Relaxed surfaces of NaLiMn2Fe4P6O24 (P1)

Miller indices refer to the conventional cell with roughly a = 6.5 Å, b = 8.7 Å, c = 8.8 Å, alpha = 92.7°, beta = 106.7°, gamma = 106.3°. A slab's termination, or an adsorbate's site, needn't be the most stable one. Unless it was free, the lattice is the bulk crystal's, which may come from another functional.

A (011) slab with O added as an adsorbate (Fe16Li4Mn8Na4O97P24, net moment 0.6 μB), relaxed in r2SCAN+U with the first 40 atoms held:
153
Lattice="12.7924 0 0 -6.2404 12.4508 0 0 0 25.555" pbc="T T F"
O 5.757 10.546 6.193
O -0.611 10.551 6.181
O 2.193 1.832 6.288
O 8.587 1.833 6.289
O 4.329 3.245 6.821
O 10.724 3.244 6.818
O 7.653 8.906 6.941
O 1.261 8.9 6.951
P 3.023 2.593 7.29
P 9.418 2.593 7.291
P 0.011 9.795 7.289
P 6.401 9.793 7.291
Mn -0.134 2.915 7.427
Mn 6.265 2.915 7.426
Na 1.58 0.017 7.46
Na 7.972 0.012 7.452
Mn -3.186 9.506 7.501
Mn 3.217 9.508 7.499
Li 0.558 7.212 7.705
Li 6.932 7.218 7.713
O 5.298 8.742 7.838
O -1.105 8.755 7.834
O 1.957 3.646 7.868
O 8.354 3.648 7.868
O 3.432 1.629 8.468
O 9.83 1.63 8.467
O 0.495 10.71 8.455
O 6.89 10.709 8.453
O 0.076 1.276 8.655
O 6.472 1.276 8.655
O -3.109 11.204 8.712
O 3.29 11.205 8.712
O -0.185 4.176 9.209
O 6.212 4.176 9.209
O 1.658 6.219 9.218
O 8.054 6.219 9.218
O -3.365 8.297 9.174
O 3.031 8.297 9.174
O -1.54 6.258 9.372
O 4.856 6.258 9.372
O 3.785 3.985 9.75
Fe 1.774 4.308 9.736
Fe 8.166 4.316 9.705
O 10.18 3.986 9.752
Fe -1.427 8.135 9.796
Fe 4.976 8.132 9.805
O 0.606 8.381 9.788
O 7.01 8.376 9.803
P -1.346 4.857 9.982
P 5.049 4.858 9.989
P 8.312 7.541 9.978
P 1.908 7.551 9.97
P 0.365 1.362 10.143
P 6.758 1.359 10.143
P -2.75 11.087 10.179
P 3.647 11.081 10.18
Fe 3.667 1.91 10.306
Fe 10.064 1.904 10.296
O -1.46 10.23 10.307
O 4.935 10.224 10.305
O 1.626 2.236 10.376
O 8.03 2.219 10.371
Fe 0.558 10.574 10.372
Fe 6.969 10.571 10.373
O -5.652 12.427 10.749
O 0.738 12.422 10.75
O -0.81 2.034 10.908
O 5.59 2.037 10.906
O -3.876 10.345 10.944
O -2.532 12.446 10.873
O 3.863 12.441 10.87
O 2.518 10.339 10.952
O 2.277 7.446 11.425
O 8.702 7.396 11.416
O -1.056 4.913 11.461
O 5.328 4.913 11.471
O 8.266 4.442 11.653
O 1.927 4.462 11.698
O -1.423 8.035 11.749
O 4.959 8.034 11.758
O 0.376 9.757 12.203
O 6.778 9.75 12.19
O 3.493 2.527 12.306
O 9.873 2.527 12.29
Mn -4.017 9.045 12.743
Mn 2.363 9.056 12.733
Li 3.632 0.379 12.801
Li 10.038 0.399 12.78
Mn -0.825 3.336 12.815
Mn 5.521 3.345 12.844
P 2.403 3.543 12.826
P 8.756 3.517 12.757
P -0.795 8.955 12.815
P 5.602 8.968 12.804
Na -2.245 6.203 12.898
Na 4.196 6.169 13.016
O 1.202 2.666 13.31
O 7.588 2.656 13.311
O 4.536 9.935 13.345
O -1.877 9.895 13.37
O 9.37 4.415 13.839
O -0.195 8.043 13.892
O 6.187 8.061 13.895
O 3.011 4.359 13.953
O -0.639 4.919 14.126
O 5.919 4.909 14.143
O -3.491 7.627 14.11
O 2.904 7.709 14.06
O -4.241 10.517 14.21
O 2.184 10.478 14.169
O 5.395 2.072 14.541
O 10.378 0.043 14.612
O -1.029 2.091 14.551
O -2.2 12.444 14.631
O 0.853 0.123 15.115
O 7.29 0.079 15.074
Fe 0.966 2.012 15.168
Fe 7.326 1.956 15.162
Fe -2.415 10.6 15.241
Fe 4.056 10.634 15.223
P -5.045 11.118 15.428
P 1.382 11.067 15.4
P 4.359 1.291 15.478
P 10.728 1.323 15.472
O 3.016 2.115 15.51
O 9.377 2.189 15.503
P -0.38 4.826 15.626
P 6.145 4.864 15.647
P -3.39 7.665 15.63
P 3.054 7.693 15.594
O 0.079 10.283 15.681
O 6.43 10.333 15.688
Fe 9.423 4.355 15.76
Fe -0.07 8.118 15.785
Fe 6.324 8.162 15.783
O 0.838 3.859 15.874
O 7.432 3.924 15.923
O 4.275 8.673 15.941
O 3.393 6.298 16.03
O -2.133 8.596 15.982
Fe 3.127 4.327 16.09
O -0.095 6.234 16.175
O 9.569 6.246 16.161
O 6.413 6.279 16.176
O 1.787 8.251 16.243
O 8.171 8.332 16.247
O -1.585 4.19 16.353
O 5.02 4.172 16.395
O 2.521 10.999 16.438
O -3.913 11.03 16.477
O 5.019 1.019 16.767
O 11.3 1.017 16.789
O 2.512 4.06 17.755

A (011) slab with O added as an adsorbate (Fe16Li4Mn8Na4O97P24), relaxed in r2SCAN+U with the first 40 atoms held:
153
Lattice="12.7924 0 0 -6.2404 12.4508 0 0 0 25.555" pbc="T T F"
O 5.757 10.546 6.193
O -0.611 10.551 6.181
O 2.193 1.832 6.288
O 8.587 1.833 6.289
O 4.329 3.245 6.821
O 10.724 3.244 6.818
O 7.653 8.906 6.941
O 1.261 8.9 6.951
P 3.023 2.593 7.29
P 9.418 2.593 7.291
P 0.011 9.795 7.289
P 6.401 9.793 7.291
Mn -0.134 2.915 7.427
Mn 6.265 2.915 7.426
Na 1.58 0.017 7.46
Na 7.972 0.012 7.452
Mn -3.186 9.506 7.501
Mn 3.217 9.508 7.499
Li 0.558 7.212 7.705
Li 6.932 7.218 7.713
O 5.298 8.742 7.838
O -1.105 8.755 7.834
O 1.957 3.646 7.868
O 8.354 3.648 7.868
O 3.432 1.629 8.468
O 9.83 1.63 8.467
O 0.495 10.71 8.455
O 6.89 10.709 8.453
O 0.076 1.276 8.655
O 6.472 1.276 8.655
O -3.109 11.204 8.712
O 3.29 11.205 8.712
O -0.185 4.176 9.209
O 6.212 4.176 9.209
O 1.658 6.219 9.218
O 8.054 6.219 9.218
O -3.365 8.297 9.174
O 3.031 8.297 9.174
O -1.54 6.258 9.372
O 4.856 6.258 9.372
Fe 1.777 4.315 9.723
Fe 8.168 4.314 9.723
O 3.786 3.985 9.761
O 10.179 3.988 9.773
Fe -1.422 8.141 9.823
Fe 4.971 8.136 9.804
O 0.611 8.378 9.827
O 7.014 8.375 9.819
P -1.343 4.864 9.988
P 5.052 4.861 9.989
P 1.919 7.539 9.987
P 8.318 7.536 9.981
P 0.365 1.357 10.143
P 6.766 1.359 10.141
P -2.75 11.088 10.178
P 3.646 11.084 10.178
Fe 3.674 1.897 10.303
Fe 10.074 1.903 10.303
O -1.459 10.233 10.302
O 4.936 10.228 10.304
O 1.632 2.225 10.375
O 8.033 2.227 10.373
Fe 0.57 10.571 10.378
Fe 6.969 10.565 10.374
O -5.653 12.422 10.748
O 0.752 12.427 10.748
O -0.804 2.036 10.905
O 5.596 2.036 10.906
O -3.876 10.346 10.941
O 2.518 10.348 10.944
O -2.537 12.444 10.882
O 3.865 12.443 10.877
O 2.31 7.386 11.421
O 8.719 7.363 11.41
O -1.049 4.943 11.463
O 5.343 4.924 11.465
O 1.901 4.426 11.695
O 8.272 4.411 11.711
O -1.435 8.103 11.805
O 4.963 8.05 11.762
O 0.358 9.837 12.238
O 6.77 9.767 12.206
O 3.478 2.483 12.315
O 9.879 2.497 12.332
Mn -3.994 9.028 12.726
Li 3.505 0.384 12.849
Li 10.022 0.369 12.809
Mn 5.57 3.325 12.818
Mn -0.734 3.391 12.813
P 2.386 3.496 12.804
P 8.784 3.496 12.81
P 5.606 8.971 12.816
Mn 2.37 9.073 12.769
Na -2.197 6.228 12.934
Na 4.14 6.208 12.884
P -0.808 9.044 12.859
O 7.621 2.644 13.407
O 1.223 2.695 13.414
O 4.533 9.922 13.386
O -1.897 9.977 13.424
O 3.082 4.381 13.865
O 9.422 4.387 13.899
O 6.193 8.056 13.903
O -0.199 8.155 13.955
O 2.923 7.618 14.144
O 5.906 4.905 14.179
O -0.497 5.023 14.167
O -3.472 7.614 14.159
O -4.317 10.457 14.259
O 2.229 10.556 14.301
O 5.366 2.059 14.627
O -1.045 2.177 14.581
O 3.922 0.05 14.738
O 10.378 0.091 14.721
O 0.752 0.11 14.916
Fe 7.263 1.997 15.25
O 7.373 0.139 15.329
Fe -2.582 10.628 15.287
Fe 4.114 10.572 15.285
P 10.733 1.411 15.421
Fe 0.925 1.989 15.394
P -5.175 11.151 15.389
P 4.324 1.321 15.583
O 3.004 2.225 15.648
P 1.484 11.108 15.566
O 9.441 2.233 15.696
P 6.102 4.848 15.679
P -0.269 4.982 15.665
P 3.034 7.64 15.656
P -3.408 7.701 15.671
O 6.296 10.368 15.679
Fe 3.073 4.359 15.787
Fe 9.498 4.423 15.817
Fe 6.29 8.108 15.789
Fe -0.046 8.269 15.839
O 0.186 10.327 15.859
O 7.388 3.919 15.995
O 1.036 4.113 15.968
O 4.297 8.57 16.013
O -2.197 8.689 16.036
O 3.244 6.227 16.193
O 9.569 6.291 16.249
O 6.354 6.251 16.251
O -0.116 6.392 16.252
O 1.82 8.289 16.311
O 8.12 8.339 16.265
O 4.906 4.179 16.38
O -1.47 4.271 16.353
O -4.098 11.119 16.497
O 2.662 11.002 16.57
O 11.472 1.014 16.788
O 4.956 1.035 16.879
O -0.093 1.751 16.995

A (011) slab with O added as an adsorbate (Fe16Li4Mn8Na4O97P24, net moment 2 μB), relaxed in r2SCAN+U with the first 40 atoms held:
153
Lattice="12.7924 0 0 -6.2404 12.4508 0 0 0 25.555" pbc="T T F"
O 5.757 10.546 6.193
O -0.611 10.551 6.181
O 2.193 1.832 6.288
O 8.587 1.833 6.289
O 4.329 3.245 6.821
O 10.724 3.244 6.818
O 7.653 8.906 6.941
O 1.261 8.9 6.951
P 3.023 2.593 7.29
P 9.418 2.593 7.291
P 0.011 9.795 7.289
P 6.401 9.793 7.291
Mn -0.134 2.915 7.427
Mn 6.265 2.915 7.426
Na 1.58 0.017 7.46
Na 7.972 0.012 7.452
Mn -3.186 9.506 7.501
Mn 3.217 9.508 7.499
Li 0.558 7.212 7.705
Li 6.932 7.218 7.713
O 5.298 8.742 7.838
O -1.105 8.755 7.834
O 1.957 3.646 7.868
O 8.354 3.648 7.868
O 3.432 1.629 8.468
O 9.83 1.63 8.467
O 0.495 10.71 8.455
O 6.89 10.709 8.453
O 0.076 1.276 8.655
O 6.472 1.276 8.655
O -3.109 11.204 8.712
O 3.29 11.205 8.712
O -0.185 4.176 9.209
O 6.212 4.176 9.209
O 1.658 6.219 9.218
O 8.054 6.219 9.218
O -3.365 8.297 9.174
O 3.031 8.297 9.174
O -1.54 6.258 9.372
O 4.856 6.258 9.372
Fe 1.768 4.294 9.736
Fe 8.178 4.316 9.721
O 3.788 3.987 9.752
O 10.174 3.999 9.766
Fe -1.444 8.119 9.784
Fe 4.991 8.132 9.837
O 0.602 8.373 9.76
O 7.008 8.371 9.815
P -1.343 4.859 9.992
P 5.047 4.864 9.982
P 8.314 7.533 9.985
P 1.903 7.556 9.955
P 6.772 1.344 10.14
P 0.373 1.352 10.137
P -2.736 11.09 10.179
P 3.656 11.075 10.175
Fe 3.658 1.898 10.306
Fe 10.073 1.878 10.329
O -1.455 10.208 10.298
O 4.949 10.236 10.299
Fe 0.541 10.552 10.343
O 1.627 2.238 10.365
O 8.037 2.201 10.38
Fe 6.993 10.571 10.379
O -5.621 12.422 10.735
O 0.753 12.401 10.759
O -0.801 2.014 10.899
O 5.604 2.004 10.916
O -3.856 10.351 10.943
O -2.459 12.437 10.87
O 3.801 12.423 10.887
O 2.527 10.311 10.959
O 8.699 7.371 11.416
O 2.26 7.481 11.434
O -1.029 4.919 11.46
O 5.324 4.979 11.458
O 8.197 4.416 11.701
O 1.896 4.457 11.697
O -1.465 7.977 11.741
O 4.917 8.138 11.821
O 0.373 9.626 12.106
O 3.509 2.546 12.231
O 6.826 9.759 12.196
O 9.927 2.616 12.255
Mn 5.711 3.418 12.729
Mn -3.983 9.041 12.748
Mn 2.294 9.027 12.676
Li 2.936 12.151 12.722
Li 4.376 0.58 12.772
Mn -0.794 3.257 12.79
P 2.437 3.53 12.786
P 8.78 3.509 12.786
P -0.791 8.869 12.791
Na -2.199 6.146 12.924
P 5.647 9.025 12.864
Na 4.331 6.201 13.141
O 1.261 2.635 13.328
O 7.668 2.608 13.376
O -1.81 9.856 13.374
O 4.692 10.033 13.502
O 2.028 10.572 13.704
O 3.06 4.335 13.91
O 9.396 4.41 13.875
O -0.149 7.962 13.85
O 6.26 8.061 13.901
O 2.979 7.904 14.02
O 10.275 0.124 14.136
O 5.341 1.914 14.14
O -3.407 7.601 14.125
O -0.59 4.838 14.162
O 6.048 4.915 14.159
O -4.157 10.527 14.284
O -0.936 2.004 14.736
O 7.411 0.024 14.925
O -2.01 12.346 14.87
P 1.495 10.991 15.125
P 10.659 1.147 15.234
Fe 7.224 1.888 15.245
Fe 1.079 2.003 15.156
O 1.004 0.133 15.3
Fe -2.339 10.488 15.262
P 4.543 1.336 15.363
Fe 4.521 10.925 15.354
O 0.234 10.193 15.538
P -4.906 11.111 15.53
O 3.205 2.081 15.595
O 9.461 2.098 15.579
P -3.309 7.61 15.64
P 3.19 7.763 15.565
P -0.309 4.78 15.65
P 6.245 4.845 15.659
Fe 9.505 4.291 15.777
O 3.534 6.314 15.782
Fe 0.047 8.064 15.751
Fe 6.399 8.098 15.796
O 6.543 10.348 15.766
O 0.943 3.829 15.9
O 7.502 3.879 15.959
Fe 3.197 4.369 15.985
O -2.035 8.542 15.995
O 4.429 8.642 15.991
O 2.699 10.815 16.052
O -0.003 6.193 16.181
O 6.519 6.242 16.234
O 9.653 6.192 16.175
O 1.902 8.189 16.263
O 8.257 8.288 16.262
O 11.07 0.191 16.364
O 5.612 1.422 16.448
O -1.494 4.146 16.414
O 5.076 4.168 16.361
O -3.79 10.943 16.575
O 2.601 4.187 17.745

A (011) slab with O added as an adsorbate (Fe16Li4Mn8Na4O97P24), relaxed in r2SCAN+U with the first 40 atoms held:
153
Lattice="12.7924 0 0 -6.2404 12.4508 0 0 0 25.555" pbc="T T F"
O 5.757 10.546 6.193
O -0.611 10.551 6.181
O 2.193 1.832 6.288
O 8.587 1.833 6.289
O 4.329 3.245 6.821
O 10.724 3.244 6.818
O 7.653 8.906 6.941
O 1.261 8.9 6.951
P 3.023 2.593 7.29
P 9.418 2.593 7.291
P 0.011 9.795 7.289
P 6.401 9.793 7.291
Mn -0.134 2.915 7.427
Mn 6.265 2.915 7.426
Na 1.58 0.017 7.46
Na 7.972 0.012 7.452
Mn -3.186 9.506 7.501
Mn 3.217 9.508 7.499
Li 0.558 7.212 7.705
Li 6.932 7.218 7.713
O 5.298 8.742 7.838
O -1.105 8.755 7.834
O 1.957 3.646 7.868
O 8.354 3.648 7.868
O 3.432 1.629 8.468
O 9.83 1.63 8.467
O 0.495 10.71 8.455
O 6.89 10.709 8.453
O 0.076 1.276 8.655
O 6.472 1.276 8.655
O -3.109 11.204 8.712
O 3.29 11.205 8.712
O -0.185 4.176 9.209
O 6.212 4.176 9.209
O 1.658 6.219 9.218
O 8.054 6.219 9.218
O -3.365 8.297 9.174
O 3.031 8.297 9.174
O -1.54 6.258 9.372
O 4.856 6.258 9.372
Fe 1.769 4.296 9.743
Fe 8.178 4.314 9.719
O 3.786 3.988 9.754
O 10.173 4 9.763
Fe -1.443 8.121 9.783
Fe 4.992 8.134 9.844
O 0.601 8.376 9.754
O 7.011 8.372 9.82
P -1.344 4.857 9.991
P 5.047 4.864 9.982
P 8.315 7.533 9.986
P 1.899 7.556 9.952
P 6.768 1.347 10.141
P 0.372 1.356 10.138
P -2.733 11.09 10.179
P 3.659 11.071 10.172
Fe 3.654 1.901 10.308
Fe 10.069 1.868 10.335
O -1.451 10.207 10.303
O 4.95 10.227 10.29
Fe 0.563 10.559 10.336
O 1.627 2.244 10.367
O 8.035 2.2 10.379
Fe 6.992 10.575 10.378
O -5.618 12.426 10.735
O 0.738 12.404 10.759
O -0.8 2.019 10.898
O 5.599 2.012 10.912
O -3.854 10.352 10.944
O -2.458 12.438 10.87
O 3.832 12.417 10.883
O 2.531 10.333 10.971
O 8.708 7.371 11.416
O 2.234 7.462 11.435
O -1.031 4.92 11.46
O 5.328 4.975 11.457
O 8.191 4.413 11.697
O 1.902 4.466 11.712
O -1.453 7.964 11.752
O 4.925 8.139 11.82
O 0.377 9.622 12.092
O 3.511 2.561 12.244
O 9.927 2.623 12.248
O 6.817 9.773 12.197
Mn 5.705 3.404 12.727
Li 3.041 11.912 12.719
Li 4.381 0.57 12.787
Mn -0.805 3.261 12.789
P 2.433 3.536 12.805
P 8.771 3.5 12.781
P -0.79 8.865 12.795
Mn 2.145 8.926 12.754
Mn -4.004 9.053 12.756
Na -2.3 6.131 12.865
P 5.635 9.037 12.865
Na 4.378 6.198 13.134
O 1.252 2.636 13.328
O 7.661 2.595 13.365
O -1.795 9.849 13.389
O 4.69 10.049 13.509
O -0.077 7.992 13.842
O 1.988 10.471 13.789
O 3.042 4.336 13.948
O 9.374 4.4 13.875
O 6.259 8.074 13.901
O 3.04 7.861 14.013
O 5.345 1.899 14.137
O 6.061 4.908 14.149
O -3.409 7.6 14.124
O 10.242 0.082 14.156
O -0.635 4.838 14.16
O -4.147 10.521 14.303
O -0.967 1.976 14.716
O -2.011 12.339 14.881
O 1.141 12.435 14.935
P 10.636 1.12 15.232
Fe 7.239 1.857 15.233
Fe 1.051 1.997 15.153
P 1.465 10.962 15.191
O 1.005 0.127 15.316
Fe -2.328 10.487 15.295
P 4.547 1.333 15.367
Fe 4.5 10.899 15.392
P -4.903 11.105 15.547
O 3.214 2.081 15.606
O 9.434 2.068 15.573
P -0.346 4.759 15.646
P 6.264 4.842 15.649
P -3.31 7.603 15.638
P 3.214 7.745 15.565
O 0.198 10.177 15.626
Fe 9.484 4.288 15.774
O 3.581 6.307 15.814
Fe 0.038 8.04 15.767
Fe 6.411 8.104 15.794
O 6.548 10.338 15.784
O 0.881 3.79 15.889
O 7.513 3.874 15.956
Fe 3.236 4.365 16.018
O -2.029 8.523 15.993
O 4.43 8.653 15.994
O 2.674 10.817 16.114
O -0.023 6.173 16.178
O 6.533 6.242 16.219
O 9.642 6.187 16.174
O 1.906 8.168 16.227
O 8.264 8.291 16.265
O 11.062 0.178 16.371
O 5.626 1.418 16.444
O -1.529 4.135 16.419
O 5.104 4.156 16.356
O -3.786 10.94 16.594
O 2.54 4.218 17.663

A (011) slab with O added as an adsorbate (Fe16Li4Mn8Na4O97P24), relaxed in r2SCAN+U with the first 40 atoms held:
153
Lattice="12.7924 0 0 -6.2404 12.4508 0 0 0 25.555" pbc="T T F"
O 5.757 10.546 6.193
O -0.611 10.551 6.181
O 2.193 1.832 6.288
O 8.587 1.833 6.289
O 4.329 3.245 6.821
O 10.724 3.244 6.818
O 7.653 8.906 6.941
O 1.261 8.9 6.951
P 3.023 2.593 7.29
P 9.418 2.593 7.291
P 0.011 9.795 7.289
P 6.401 9.793 7.291
Mn -0.134 2.915 7.427
Mn 6.265 2.915 7.426
Na 1.58 0.017 7.46
Na 7.972 0.012 7.452
Mn -3.186 9.506 7.501
Mn 3.217 9.508 7.499
Li 0.558 7.212 7.705
Li 6.932 7.218 7.713
O 5.298 8.742 7.838
O -1.105 8.755 7.834
O 1.957 3.646 7.868
O 8.354 3.648 7.868
O 3.432 1.629 8.468
O 9.83 1.63 8.467
O 0.495 10.71 8.455
O 6.89 10.709 8.453
O 0.076 1.276 8.655
O 6.472 1.276 8.655
O -3.109 11.204 8.712
O 3.29 11.205 8.712
O -0.185 4.176 9.209
O 6.212 4.176 9.209
O 1.658 6.219 9.218
O 8.054 6.219 9.218
O -3.365 8.297 9.174
O 3.031 8.297 9.174
O -1.54 6.258 9.372
O 4.856 6.258 9.372
Fe 1.768 4.297 9.742
Fe 8.18 4.312 9.72
O 3.786 3.989 9.754
O 10.173 4 9.764
Fe -1.442 8.123 9.782
Fe 4.992 8.135 9.842
O 0.6 8.377 9.754
O 7.012 8.373 9.82
P -1.344 4.857 9.991
P 5.048 4.864 9.981
P 8.315 7.533 9.985
P 1.898 7.556 9.953
P 6.767 1.345 10.141
P 0.372 1.357 10.138
P -2.729 11.091 10.179
P 3.665 11.067 10.168
Fe 3.653 1.903 10.307
Fe 10.067 1.856 10.34
O -1.448 10.207 10.304
O 4.956 10.219 10.281
Fe 0.574 10.561 10.336
O 1.627 2.245 10.367
O 8.036 2.197 10.381
Fe 6.995 10.575 10.376
O -5.618 12.426 10.735
O 0.73 12.401 10.753
O -0.799 2.021 10.899
O 5.599 2.01 10.916
O -3.851 10.354 10.945
O -2.455 12.441 10.866
O 3.863 12.407 10.884
O 2.541 10.335 10.974
O 8.705 7.373 11.416
O 2.224 7.458 11.438
O -1.031 4.923 11.459
O 5.33 4.975 11.457
O 8.196 4.412 11.701
O 1.901 4.469 11.712
O -1.459 7.968 11.757
O 4.92 8.143 11.818
O 0.377 9.622 12.092
O 3.511 2.566 12.243
O 6.814 9.779 12.197
O 9.932 2.622 12.25
Mn 5.712 3.408 12.728
Li 4.425 0.597 12.759
Mn -0.805 3.267 12.788
P 2.433 3.54 12.804
P 8.774 3.494 12.783
Na -2.344 6.131 12.835
P -0.794 8.868 12.797
Mn 2.095 8.889 12.785
Mn -4.006 9.06 12.755
Li 3.273 11.685 12.754
P 5.624 9.049 12.859
Na 4.387 6.199 13.131
O 1.251 2.639 13.327
O 7.661 2.595 13.369
O -1.792 9.853 13.396
O 4.678 10.075 13.489
O -0.062 8.001 13.841
O 1.986 10.44 13.816
O 3.042 4.341 13.947
O 9.377 4.395 13.878
O 6.238 8.093 13.906
O 3.055 7.857 14.013
O 5.341 1.887 14.125
O -3.41 7.605 14.121
O 10.257 0.071 14.192
O -0.64 4.84 14.161
O 6.062 4.909 14.151
O -4.151 10.523 14.311
O -0.965 1.978 14.732
O -2.005 12.335 14.906
O 1.14 12.424 14.955
Fe 7.247 1.849 15.228
Fe 1.054 2.001 15.152
P 1.468 10.954 15.209
O 1.004 0.131 15.323
P 10.642 1.123 15.258
Fe -2.332 10.488 15.305
P 4.551 1.335 15.366
Fe 4.508 10.907 15.431
O 3.219 2.086 15.604
O 9.435 2.067 15.583
P -0.347 4.761 15.647
P -3.311 7.605 15.635
P 3.221 7.745 15.567
P -4.905 11.11 15.554
P 6.267 4.842 15.651
O 0.201 10.17 15.65
Fe 9.484 4.291 15.777
O 3.593 6.309 15.819
Fe 0.04 8.042 15.772
Fe 6.411 8.104 15.795
O 6.543 10.346 15.792
O 0.881 3.792 15.889
O 7.515 3.876 15.957
Fe 3.241 4.365 16.016
O -2.03 8.524 15.992
O 4.433 8.659 16
O 2.678 10.82 16.136
O -0.023 6.175 16.179
O 6.536 6.244 16.219
O 9.64 6.19 16.171
O 1.911 8.166 16.224
O 8.263 8.295 16.261
O 11.066 0.192 16.407
O 5.633 1.436 16.439
O -1.53 4.139 16.424
O 5.106 4.158 16.359
O -3.793 10.941 16.604
O 2.532 4.235 17.656

A (011) slab with O added as an adsorbate (Fe16Li4Mn8Na4O97P24, net moment 2 μB), relaxed in r2SCAN+U with the first 40 atoms held:
153
Lattice="12.7924 0 0 -6.2404 12.4508 0 0 0 25.555" pbc="T T F"
O 5.757 10.546 6.193
O -0.611 10.551 6.181
O 2.193 1.832 6.288
O 8.587 1.833 6.289
O 4.329 3.245 6.821
O 10.724 3.244 6.818
O 7.653 8.906 6.941
O 1.261 8.9 6.951
P 3.023 2.593 7.29
P 9.418 2.593 7.291
P 0.011 9.795 7.289
P 6.401 9.793 7.291
Mn -0.134 2.915 7.427
Mn 6.265 2.915 7.426
Na 1.58 0.017 7.46
Na 7.972 0.012 7.452
Mn -3.186 9.506 7.501
Mn 3.217 9.508 7.499
Li 0.558 7.212 7.705
Li 6.932 7.218 7.713
O 5.298 8.742 7.838
O -1.105 8.755 7.834
O 1.957 3.646 7.868
O 8.354 3.648 7.868
O 3.432 1.629 8.468
O 9.83 1.63 8.467
O 0.495 10.71 8.455
O 6.89 10.709 8.453
O 0.076 1.276 8.655
O 6.472 1.276 8.655
O -3.109 11.204 8.712
O 3.29 11.205 8.712
O -0.185 4.176 9.209
O 6.212 4.176 9.209
O 1.658 6.219 9.218
O 8.054 6.219 9.218
O -3.365 8.297 9.174
O 3.031 8.297 9.174
O -1.54 6.258 9.372
O 4.856 6.258 9.372
Fe 1.768 4.297 9.736
Fe 8.18 4.312 9.721
O 3.786 3.989 9.754
O 10.173 3.999 9.764
Fe -1.442 8.123 9.782
Fe 4.991 8.135 9.843
O 0.601 8.377 9.755
O 7.012 8.372 9.822
P -1.344 4.857 9.99
P 5.048 4.864 9.981
P 8.316 7.532 9.985
P 1.899 7.555 9.954
P 6.768 1.346 10.141
P 0.372 1.355 10.138
P -2.729 11.089 10.178
P 3.664 11.068 10.168
Fe 3.654 1.901 10.306
Fe 10.068 1.858 10.34
O -1.448 10.205 10.304
O 4.955 10.219 10.283
Fe 0.574 10.561 10.336
O 1.628 2.24 10.365
O 8.036 2.199 10.381
Fe 6.995 10.574 10.376
O -5.622 12.424 10.736
O 0.733 12.402 10.753
O -0.798 2.022 10.899
O 5.6 2.009 10.917
O -3.851 10.353 10.945
O -2.453 12.439 10.866
O 3.861 12.409 10.883
O 2.541 10.336 10.974
O 8.708 7.372 11.416
O 2.225 7.459 11.439
O -1.034 4.923 11.46
O 5.332 4.977 11.456
O 8.202 4.414 11.706
O 1.888 4.463 11.699
O -1.454 7.967 11.757
O 4.919 8.147 11.823
O 0.378 9.627 12.094
O 3.508 2.564 12.233
O 6.815 9.778 12.2
O 9.935 2.621 12.255
Li 4.434 0.596 12.748
Mn 5.712 3.414 12.73
Mn -0.799 3.269 12.787
P 2.432 3.54 12.79
P 8.78 3.497 12.788
Na -2.336 6.133 12.839
P -0.793 8.871 12.796
Mn 2.103 8.896 12.785
Mn -4.006 9.056 12.756
Li 3.28 11.703 12.755
P 5.625 9.051 12.864
Na 4.386 6.203 13.131
O 1.255 2.64 13.328
O 7.664 2.602 13.376
O -1.796 9.852 13.395
O 4.682 10.077 13.497
O -0.062 8.007 13.843
O 1.989 10.455 13.813
O 3.047 4.351 13.919
O 9.388 4.395 13.884
O 6.238 8.092 13.91
O 3.05 7.858 14.021
O 5.339 1.888 14.12
O -3.409 7.601 14.123
O 10.272 0.085 14.198
O -0.604 4.843 14.158
O 6.052 4.906 14.163
O -4.154 10.518 14.313
O -0.945 1.987 14.745
O -2.007 12.333 14.895
O 1.149 12.438 14.962
Fe 7.238 1.861 15.233
Fe 1.075 2 15.152
P 1.473 10.965 15.207
O 1.007 0.131 15.321
P 10.658 1.134 15.267
Fe -2.335 10.487 15.302
P 4.545 1.332 15.356
Fe 4.514 10.915 15.434
O 3.207 2.079 15.584
O 9.453 2.082 15.591
P -0.317 4.776 15.644
P -3.311 7.601 15.637
P 3.212 7.747 15.577
O 0.203 10.184 15.646
P -4.905 11.108 15.555
P 6.25 4.836 15.664
Fe 9.497 4.284 15.783
O 3.553 6.308 15.842
Fe 0.04 8.059 15.773
Fe 6.406 8.095 15.801
O 6.542 10.348 15.797
O 0.933 3.824 15.892
O 7.506 3.873 15.965
Fe 3.2 4.359 15.993
O -2.032 8.525 15.994
O 4.432 8.651 16.005
O 2.684 10.828 16.133
O -0.008 6.191 16.177
O 6.523 6.239 16.231
O 9.645 6.186 16.174
O 1.907 8.193 16.229
O 8.261 8.287 16.263
O 11.074 0.199 16.415
O 5.618 1.436 16.435
O -1.5 4.145 16.414
O 5.078 4.161 16.363
O -3.791 10.941 16.604
O 2.569 4.16 17.735
